Relaxed surfaces of SiC (I4cm)

Miller indices refer to the conventional cell with roughly a = 6.0 Å, c = 5.0 Å. A slab's termination, or an adsorbate's site, needn't be the most stable one. Unless it was free, the lattice is the bulk crystal's, which may come from another functional.

A (100) slab (12 C and 12 Si atoms), relaxed in r2SCAN:
24
Lattice="5.0531 0 0 0 6.049 0 0 0 21.0253" pbc="T T F"
C 1.831 2.186 7.055
C 4.358 3.863 7.055
Si 0.104 2.3 7.208
Si 2.631 3.749 7.208
Si 2.522 0.891 8.1
C 4.397 0.896 8.054
C 1.871 5.153 8.054
Si 5.049 5.158 8.1
Si 0.001 0.871 9.905
C 1.882 0.907 9.947
C 4.409 5.142 9.947
Si 2.528 5.178 9.905
C 4.409 2.117 11.078
Si 2.528 2.153 11.12
Si 0.001 3.896 11.12
C 1.882 3.932 11.078
Si 5.049 2.133 12.925
Si 2.522 3.916 12.925
C 1.871 2.128 12.971
C 4.397 3.921 12.971
Si 2.631 0.725 13.817
Si 0.104 5.324 13.817
C 4.358 0.839 13.971
C 1.831 5.21 13.971

A (100) slab with H added as an adsorbate (24 C, 1 H and 24 Si atoms, net moment 1 μB), relaxed in r2SCAN with the first 24 atoms held:
49
Lattice="5.0531 6.049 0 -5.0531 6.049 0 0 0 21.0253" pbc="T T F"
C -0.695 3.863 5.805
C -3.222 8.235 5.805
C 1.831 8.235 5.805
C -0.695 9.912 5.805
Si 0.104 2.3 5.958
Si -2.423 3.749 5.958
Si 2.631 3.749 5.958
Si 0.104 8.349 5.958
C -0.656 0.896 6.804
C -3.182 5.153 6.804
C 1.871 5.153 6.804
C -0.656 6.945 6.804
Si -0.005 5.158 6.85
Si -2.531 6.94 6.85
Si 2.522 6.94 6.85
Si -0.005 11.207 6.85
Si 0.001 0.871 8.655
C -0.644 5.142 8.697
Si -2.525 5.178 8.655
Si 2.528 5.178 8.655
Si 0.001 6.92 8.655
C -3.171 6.956 8.697
C 1.882 6.956 8.697
C -0.644 11.191 8.697
C -0.642 2.121 9.83
C -3.177 3.932 9.821
C 1.887 3.929 9.826
Si 0.01 3.896 9.855
C -0.648 8.139 9.859
Si -2.539 8.179 9.909
Si 2.528 8.209 9.874
Si -0.004 9.948 9.876
Si 0.021 2.151 11.671
Si 2.515 3.921 11.676
Si -2.54 3.96 11.67
C -0.664 3.959 11.692
C -3.158 8.182 11.73
Si -0.01 8.203 11.664
C 1.866 8.201 11.731
C -0.655 9.983 11.724
Si 0.102 5.321 12.564
Si 2.643 6.801 12.564
Si 0.129 11.381 12.585
C -0.686 0.854 12.711
C 1.824 5.24 12.714
C -3.197 5.258 12.711
C -0.669 6.953 12.902
Si -2.547 6.932 12.983
H -0.233 7.291 13.852

A (100) slab with H added as an adsorbate (24 C, 1 H and 24 Si atoms, net moment 1 μB), relaxed in r2SCAN with the first 24 atoms held:
49
Lattice="5.0531 6.049 0 -5.0531 6.049 0 0 0 21.0253" pbc="T T F"
C -0.695 3.863 5.805
C -3.222 8.235 5.805
C 1.831 8.235 5.805
C -0.695 9.912 5.805
Si 0.104 2.3 5.958
Si -2.423 3.749 5.958
Si 2.631 3.749 5.958
Si 0.104 8.349 5.958
C -0.656 0.896 6.804
C -3.182 5.153 6.804
C 1.871 5.153 6.804
C -0.656 6.945 6.804
Si -0.005 5.158 6.85
Si -2.531 6.94 6.85
Si 2.522 6.94 6.85
Si -0.005 11.207 6.85
Si 0.001 0.871 8.655
C -0.644 5.142 8.697
Si -2.525 5.178 8.655
Si 2.528 5.178 8.655
Si 0.001 6.92 8.655
C -3.171 6.956 8.697
C 1.882 6.956 8.697
C -0.644 11.191 8.697
C -0.641 2.121 9.826
C -3.17 3.933 9.829
C 1.879 3.944 9.843
C -0.648 8.165 9.823
Si -0.012 3.923 9.913
Si -2.528 8.196 9.873
Si 2.533 8.205 9.859
Si 0.001 9.938 9.874
Si -0.006 2.138 11.674
Si -2.505 3.908 11.672
C -0.634 3.923 11.728
Si 2.528 3.886 11.668
Si -0.012 8.134 11.678
C -3.181 8.163 11.721
C 1.863 8.167 11.701
C -0.656 9.94 11.734
Si 2.626 6.787 12.546
Si -2.394 6.774 12.588
Si 0.116 11.338 12.571
C -3.21 5.204 12.714
C 1.8 5.209 12.691
C -0.673 6.853 12.736
C 4.353 6.851 12.687
Si -0.014 5.169 12.982
H -0.278 4.645 14.352

A (100) slab (24 C and 24 Si atoms), relaxed in r2SCAN with the first 24 atoms held:
48
Lattice="5.0531 6.049 0 -5.0531 6.049 0 0 0 21.0253" pbc="T T F"
C -0.695 3.863 5.805
C -3.222 8.235 5.805
C 1.831 8.235 5.805
C -0.695 9.912 5.805
Si 0.104 2.3 5.958
Si -2.423 3.749 5.958
Si 2.631 3.749 5.958
Si 0.104 8.349 5.958
C -0.656 0.896 6.804
C -3.182 5.153 6.804
C 1.871 5.153 6.804
C -0.656 6.945 6.804
Si -0.005 5.158 6.85
Si -2.531 6.94 6.85
Si 2.522 6.94 6.85
Si -0.005 11.207 6.85
Si 0.001 0.871 8.655
C -0.644 5.142 8.697
Si -2.525 5.178 8.655
Si 2.528 5.178 8.655
Si 0.001 6.92 8.655
C -3.171 6.956 8.697
C 1.882 6.956 8.697
C -0.644 11.191 8.697
C -0.644 2.117 9.829
C -3.171 3.932 9.829
C 1.882 3.932 9.829
C -0.644 8.166 9.829
Si 0.001 3.896 9.871
Si -2.526 8.202 9.871
Si 2.528 8.202 9.871
Si 0.001 9.945 9.871
Si -0.005 2.134 11.676
Si -2.531 3.917 11.674
C -0.656 3.922 11.722
Si 2.522 3.916 11.675
C -3.183 8.177 11.722
Si -0.004 8.182 11.676
C 1.871 8.178 11.722
C -0.656 9.97 11.722
Si 0.103 5.325 12.568
Si -2.423 6.774 12.568
Si 2.63 6.775 12.568
Si 0.103 11.374 12.568
C -0.696 0.84 12.723
C -3.223 5.21 12.721
C 1.83 5.211 12.72
C -0.696 6.889 12.723

A (100) slab (24 C and 24 Si atoms), relaxed in HSE06+D4 with the first 24 atoms held:
48
Lattice="5.0531 6.049 0 -5.0531 6.049 0 0 0 21.0253" pbc="T T F"
C -0.695 3.863 5.805
C -3.222 8.235 5.805
C 1.831 8.235 5.805
C -0.695 9.912 5.805
Si 0.104 2.3 5.958
Si -2.423 3.749 5.958
Si 2.631 3.749 5.958
Si 0.104 8.349 5.958
C -0.656 0.896 6.804
C -3.182 5.153 6.804
C 1.871 5.153 6.804
C -0.656 6.945 6.804
Si -0.005 5.158 6.85
Si -2.531 6.94 6.85
Si 2.522 6.94 6.85
Si -0.005 11.207 6.85
Si 0.001 0.871 8.655
C -0.644 5.142 8.697
Si -2.525 5.178 8.655
Si 2.528 5.178 8.655
Si 0.001 6.92 8.655
C -3.171 6.956 8.697
C 1.882 6.956 8.697
C -0.644 11.191 8.697
C -0.645 2.123 9.805
C -3.172 3.926 9.805
C 1.881 3.926 9.805
C -0.645 8.172 9.805
Si 0.002 3.892 9.85
Si -2.525 8.206 9.85
Si 2.528 8.206 9.85
Si 0.002 9.941 9.85
Si -0.004 2.134 11.639
Si -2.531 3.915 11.639
Si 2.522 3.915 11.639
Si -0.004 8.183 11.639
C -0.655 3.917 11.691
C -3.182 8.181 11.691
C 1.871 8.181 11.691
C -0.655 9.966 11.691
Si 0.106 5.329 12.506
Si -2.421 6.769 12.506
Si 2.633 6.769 12.506
Si 0.106 11.378 12.506
C -0.696 0.834 12.668
C -3.223 5.215 12.668
C 1.831 5.215 12.668
C -0.696 6.883 12.668

A (100) slab with H added as an adsorbate (24 C, 1 H and 24 Si atoms, net moment 1 μB), relaxed in HSE06+D4 with the first 24 atoms held:
49
Lattice="5.0531 6.049 0 -5.0531 6.049 0 0 0 21.0253" pbc="T T F"
C -0.695 3.863 5.805
C -3.222 8.235 5.805
C 1.831 8.235 5.805
C -0.695 9.912 5.805
Si 0.104 2.3 5.958
Si -2.423 3.749 5.958
Si 2.631 3.749 5.958
Si 0.104 8.349 5.958
C -0.656 0.896 6.804
C -3.182 5.153 6.804
C 1.871 5.153 6.804
C -0.656 6.945 6.804
Si -0.005 5.158 6.85
Si -2.531 6.94 6.85
Si 2.522 6.94 6.85
Si -0.005 11.207 6.85
Si 0.001 0.871 8.655
C -0.644 5.142 8.697
Si -2.525 5.178 8.655
Si 2.528 5.178 8.655
Si 0.001 6.92 8.655
C -3.171 6.956 8.697
C 1.882 6.956 8.697
C -0.644 11.191 8.697
C -0.644 2.128 9.806
C -3.179 3.927 9.799
Si 0.012 3.892 9.833
C 1.886 3.921 9.803
C -0.649 8.144 9.837
Si -2.537 8.18 9.891
Si 2.53 8.214 9.853
Si -0.003 9.943 9.854
Si 0.017 2.154 11.634
Si 2.515 3.92 11.638
Si -2.543 3.964 11.636
Si -0.003 8.206 11.63
C -0.666 3.956 11.661
C -3.159 8.187 11.707
C 1.868 8.208 11.7
C -0.658 9.977 11.69
Si 0.111 5.323 12.502
Si 2.646 6.799 12.502
Si 0.123 11.38 12.521
C -0.689 0.848 12.656
C 1.826 5.246 12.66
C -3.204 5.269 12.662
C -0.66 6.95 12.855
Si -2.539 6.937 12.958
H -0.22 7.276 13.808
